Relaxed surfaces of Hf2Ta2C3 (R-3m)

Miller indices refer to the conventional cell with roughly a = 3.2 Å, c = 30.6 Å. A slab's termination, or an adsorbate's site, needn't be the most stable one. Unless it was free, the lattice is the bulk crystal's, which may come from another functional.

A (10-17) slab (15 C, 10 Hf and 10 Ta atoms), relaxed in r2SCAN:
35
Lattice="3.2053 0 0 -1.6026 12.137 0 0 0 24.8938" pbc="T T F"
C 1.603 3.236 7.647
C 0 12.037 7.631
Hf 0 1.635 7.723
Ta 1.603 10.65 7.722
Hf 0 4.842 7.831
C 1.603 6.614 7.821
Ta 0 8.018 8.115
Ta -0.001 12.093 9.904
C 0 1.441 9.958
Hf 1.602 3.111 10.016
C 0 4.737 10.035
Hf 1.603 6.33 10.204
C 0 8.038 10.227
Ta 1.604 9.559 10.391
Ta -0.001 1.415 12.183
C 1.602 2.907 12.311
Hf 0 4.583 12.36
C 1.603 6.212 12.447
Hf 0 7.84 12.534
C 1.603 9.517 12.582
Ta 0.001 11.009 12.711
Ta 1.601 2.864 14.503
C 0 4.386 14.667
Hf 1.602 6.093 14.69
C 0 7.687 14.859
Hf 1.603 9.312 14.878
C 0 10.982 14.936
Ta 0.001 0.33 14.99
Ta 0 4.405 16.779
C 1.602 5.809 17.073
Hf 0 7.581 17.063
Ta 1.602 1.773 17.172
C 1.602 9.187 17.247
Hf 0 10.788 17.171
C 0 0.386 17.263

A (1 0 -1 10) slab (15 C, 10 Hf and 10 Ta atoms), relaxed in r2SCAN:
35
Lattice="3.2053 0 0 0 13.8192 0 0 0 24.3824" pbc="T T F"
C 1.603 1.542 7.604
Ta 0 2.934 7.699
Hf 0 13.534 7.891
C 1.603 11.943 7.955
Hf 0 10.354 8.302
C 1.603 8.624 8.48
Ta 0 7.26 8.805
Ta 1.603 4.831 9.618
C 0 3.278 9.705
Hf 1.603 1.585 9.983
C 0 13.809 10.067
Hf 1.603 12.194 10.32
C 0 10.541 10.536
Ta 1.603 9.062 10.721
Ta 0 6.656 11.656
C 1.603 5.151 11.764
Hf 0 3.496 11.994
C 1.603 1.859 12.191
Hf 0 0.221 12.388
C 1.603 12.386 12.618
Ta 0 10.88 12.727
Ta 1.603 8.475 13.661
C 0 6.996 13.847
Hf 1.603 5.342 14.062
C 0 3.728 14.316
Hf 1.603 2.132 14.4
C 0 0.439 14.678
Ta 1.603 12.706 14.764
Ta 0 10.276 15.577
C 1.603 8.912 15.902
Hf 0 7.183 16.081
C 1.603 5.593 16.428
Hf 0 4.002 16.491
Ta 0 0.783 16.683
C 1.603 2.175 16.779
